Relaxed structures: I4/mmm MoSi2(001) on R-3m Ba3V2O8(01-12)

9 cells of MoSi2(001) on 2 of Ba3V2O8(01-12), with [1-30] along [20-2-1]; the film is strained by +1.9% and −3.9% in the plane and +0.9% along its normal. The learned potential PET-MAD placed the film on the substrate, for up to three pairs of terminations. DFT then relaxed up to 6 Å on each side of the interface, with the rest of the substrate held and the rest of the film rigid, and the same atoms of each slab alone.

The interface (24 Ba, 27 Mo, 64 O, 54 Si and 16 V atoms), relaxed in r2SCAN+rVV10:
185
Lattice="5.7508 7.8337 0 -5.7508 7.8337 0 0 0 43.2" pbc="T T F"
O -0.013 6.183 6.556
O -0.013 14.017 6.556
Ba -2.883 5.485 7.124
Ba 2.868 5.485 7.124
O -0.033 1.034 7.364
O -0.033 8.868 7.364
V -0.01 7.279 7.847
V -0.01 15.112 7.847
O 1.462 3.849 8.656
O -1.462 3.852 8.66
O -1.462 11.685 8.66
O 1.462 11.683 8.656
O -4.303 7.022 8.794
O -1.448 7.007 8.816
O 1.448 7.022 8.794
O 4.303 7.007 8.816
Ba -2.868 9.367 8.886
Ba 2.883 9.367 8.886
V 0 3.64 9.533
V 0 11.474 9.533
O 0.001 2.114 10.292
O 0.001 9.947 10.292
Ba -2.874 5.387 10.641
Ba 2.877 5.387 10.641
O 0 4.824 10.78
O 0 12.658 10.78
O -2.877 8.113 11.212
O 2.874 8.113 11.212
Ba 0.001 7.557 11.37
Ba 0.001 15.391 11.37
O -2.874 10.846 11.709
O 2.877 10.846 11.709
V -2.875 9.316 12.435
V 2.875 9.316 12.435
O -4.274 5.928 13.129
O -1.476 5.928 13.129
O 1.476 5.928 13.129
O 4.274 5.927 13.129
Ba 0 3.612 13.271
Ba 0 11.446 13.271
O -4.274 9.13 13.414
O -1.476 9.13 13.414
O 1.476 9.13 13.414
O 4.275 9.13 13.414
V -2.875 5.742 14.107
V 2.875 5.742 14.107
O -2.875 4.199 14.829
O 2.875 4.199 14.829
Ba 0 7.494 15.12
Ba 0 15.327 15.12
O -2.875 6.955 15.323
O 2.875 6.955 15.323
O 0 2.38 15.729
O 0 10.214 15.729
Ba -2.875 9.675 15.933
Ba 2.875 9.675 15.933
O 0 5.136 16.224
O 0 12.97 16.224
V 0 3.593 16.945
V 0 11.427 16.945
O -4.352 8.038 17.64
O -1.399 8.038 17.64
O 1.399 8.038 17.64
O 4.352 8.038 17.64
Ba -2.875 5.723 17.782
Ba 2.875 5.723 17.782
O -1.399 3.407 17.924
O 1.399 3.407 17.924
O -1.399 11.241 17.924
O 1.399 11.241 17.924
V 0 0.019 18.618
V 0 7.852 18.618
O 0.056 6.264 19.2
O -0.032 14.134 19.295
Ba -2.888 9.544 19.707
Ba 2.856 9.563 19.652
O -0.009 1.205 19.868
O 0.016 8.994 19.92
O -2.86 4.408 20.234
O 2.852 4.394 20.221
Ba -0.051 3.98 20.322
O -2.735 7.125 20.399
Ba 0.012 11.775 20.398
O 2.898 7.151 20.762
V -2.829 5.725 21.343
V 2.852 5.588 21.449
O -1.521 2.288 22.183
O 1.438 13.521 22.202
O 1.403 5.379 22.322
O -1.403 5.568 22.272
Ba 5.434 7.721 22.272
O 1.496 10.261 22.259
O -1.464 13.198 22.341
O -4.028 9.401 22.409
Ba 0.204 7.78 22.535
O -1.417 10.137 22.598
V 2.867 9.938 23.227
V -2.749 9.615 23.498
O 2.756 8.339 23.636
Ba -0.021 3.769 23.813
Ba 0.259 12.005 23.93
O -2.151 8.287 24.558
O 3.026 11.201 24.559
O -3.425 10.723 24.718
Si -0.616 1.144 26.188
Si -2.609 3.666 26.261
Si -0.115 5.636 26.27
Si -4.554 6.447 26.262
Si -2.017 8.07 26.265
Si 0.612 9.826 26.321
Si 1.942 2.91 26.394
Si 2.472 7.253 26.433
Si -1.411 12.489 26.483
Mo -0.356 3.34 27.565
Mo -2.316 5.936 27.59
Mo 4.749 6.827 27.622
Mo 0.229 7.702 27.649
Mo -4.19 8.567 27.634
Mo 2.835 9.408 27.634
Mo -1.644 10.278 27.64
Mo 0.937 12.033 27.627
Mo 2.134 5.093 27.66
Si -0.676 1.173 28.854
Si 1.854 2.893 28.933
Si -2.605 3.759 28.896
Si -0.101 5.504 28.866
Si -4.537 6.383 28.866
Si 2.5 7.255 28.923
Si -1.978 8.107 28.909
Si 0.609 9.868 28.885
Si -1.334 12.484 28.919
Si -0.381 3.334 30.205
Si 2.166 5.078 30.215
Si -2.302 5.947 30.208
Si 4.743 6.828 30.204
Si 0.256 7.686 30.21
Si -4.214 8.547 30.211
Si 2.822 9.426 30.212
Si -1.651 10.292 30.214
Si 0.907 12.039 30.205
Mo -0.698 1.158 31.529
Mo 1.858 2.899 31.529
Mo -2.615 3.769 31.529
Mo -0.059 5.51 31.529
Mo -4.532 6.381 31.529
Mo 2.497 7.251 31.529
Mo -1.976 8.121 31.529
Mo 0.58 9.862 31.529
Mo -1.337 12.474 31.529
Si -0.379 3.333 32.812
Si 2.177 5.074 32.812
Si -2.296 5.945 32.812
Si 4.733 6.815 32.812
Si 0.26 7.686 32.812
Si -4.213 8.556 32.812
Si 2.816 9.426 32.812
Si -1.657 10.297 32.812
Si 0.899 12.037 32.812
Si -0.694 1.159 34.123
Si 1.862 2.9 34.123
Si -2.61 3.77 34.123
Si -0.055 5.511 34.123
Si -4.527 6.381 34.123
Si 2.501 7.252 34.123
Si -1.971 8.122 34.123
Si 0.584 9.863 34.123
Si -1.333 12.474 34.123
Mo -0.374 3.336 35.372
Mo 2.182 5.076 35.372
Mo -2.291 5.947 35.372
Mo 4.738 6.817 35.372
Mo 0.265 7.688 35.372
Mo -4.208 8.558 35.372
Mo 2.821 9.428 35.372
Mo -1.652 10.299 35.372
Mo 0.904 12.04 35.372
Si -0.691 1.159 36.64
Si 1.864 2.899 36.64
Si -2.608 3.77 36.64
Si -0.052 5.511 36.64
Si -4.525 6.381 36.64
Si 2.503 7.252 36.64
Si -1.97 8.122 36.64
Si 0.586 9.863 36.64
Si -1.33 12.474 36.64

The strained slab of I4/mmm MoSi2(001) alone (27 Mo and 54 Si atoms), relaxed in r2SCAN+rVV10:
81
Lattice="5.7508 7.8337 0 -5.7508 7.8337 0 0 0 24" pbc="T T F"
Si -0.709 1.122 6.875
Si 1.847 2.863 6.875
Si -2.626 3.734 6.875
Si -0.07 5.474 6.875
Si -4.543 6.345 6.875
Si 2.486 7.215 6.875
Si -1.987 8.086 6.875
Si 0.569 9.826 6.875
Si -1.348 12.438 6.875
Mo -0.39 3.298 8.098
Mo 2.166 5.039 8.098
Mo -2.307 5.91 8.098
Mo 4.722 6.78 8.098
Mo 0.249 7.65 8.098
Mo -4.224 8.521 8.098
Mo 2.805 9.391 8.098
Mo -1.668 10.262 8.098
Mo 0.888 12.002 8.098
Si -0.709 1.122 9.384
Si 1.846 2.863 9.384
Si -2.626 3.733 9.384
Si -0.071 5.474 9.384
Si -4.543 6.345 9.384
Si 2.485 7.215 9.384
Si -1.987 8.085 9.384
Si 0.569 9.826 9.384
Si -1.348 12.438 9.384
Si -0.392 3.297 10.691
Si 2.164 5.038 10.691
Si -2.309 5.909 10.691
Si 4.72 6.779 10.691
Si 0.247 7.649 10.691
Si -4.226 8.52 10.691
Si 2.803 9.39 10.691
Si -1.67 10.261 10.691
Si 0.886 12.002 10.691
Mo -0.712 1.121 12.002
Mo 1.844 2.862 12.002
Mo -2.628 3.732 12.002
Mo -0.073 5.473 12.002
Mo -4.545 6.344 12.002
Mo 2.483 7.214 12.002
Mo -1.99 8.085 12.002
Mo 0.566 9.825 12.002
Mo -1.351 12.437 12.002
Si -0.393 3.296 13.285
Si 2.163 5.037 13.285
Si -2.309 5.908 13.285
Si 4.719 6.778 13.285
Si 0.246 7.649 13.285
Si -4.226 8.519 13.285
Si 2.802 9.389 13.285
Si -1.671 10.26 13.285
Si 0.885 12.001 13.285
Si -0.707 1.122 14.596
Si 1.849 2.863 14.596
Si -2.624 3.733 14.596
Si -0.068 5.474 14.596
Si -4.541 6.345 14.596
Si 2.488 7.215 14.596
Si -1.985 8.085 14.596
Si 0.571 9.826 14.596
Si -1.346 12.438 14.596
Mo -0.387 3.299 15.845
Mo 2.168 5.039 15.845
Mo -2.304 5.91 15.845
Mo 4.724 6.78 15.845
Mo 0.252 7.651 15.845
Mo -4.221 8.521 15.845
Mo 2.807 9.392 15.845
Mo -1.665 10.262 15.845
Mo 0.891 12.003 15.845
Si -0.705 1.122 17.113
Si 1.851 2.863 17.113
Si -2.622 3.733 17.113
Si -0.066 5.474 17.113
Si -4.539 6.344 17.113
Si 2.49 7.215 17.113
Si -1.983 8.085 17.113
Si 0.573 9.826 17.113
Si -1.344 12.437 17.113
